Relaxed crystal structures

FeCoSn2 (P2/m), relaxed in PBEsol:
{"group": "P2/m", "cell": {"a": 5.109, "b": 4.268, "c": 9.226, "beta": 90.26}, "sites": [["Fe", "1a", 0, 0, 0], ["Fe", "1c", 0, 0, 0.5], ["Fe", "1d", 0.5, 0, 0], ["Co", "1g", 0.5, 0, 0.5], ["Co", "2m", 0.2406, 0, 0.7488], ["Sn", "2m", 0.2575, 0, 0.2501], ["Sn", "2n", 0.2496, 0.5, 0.9118], ["Sn", "2n", 0.2507, 0.5, 0.5861]]}
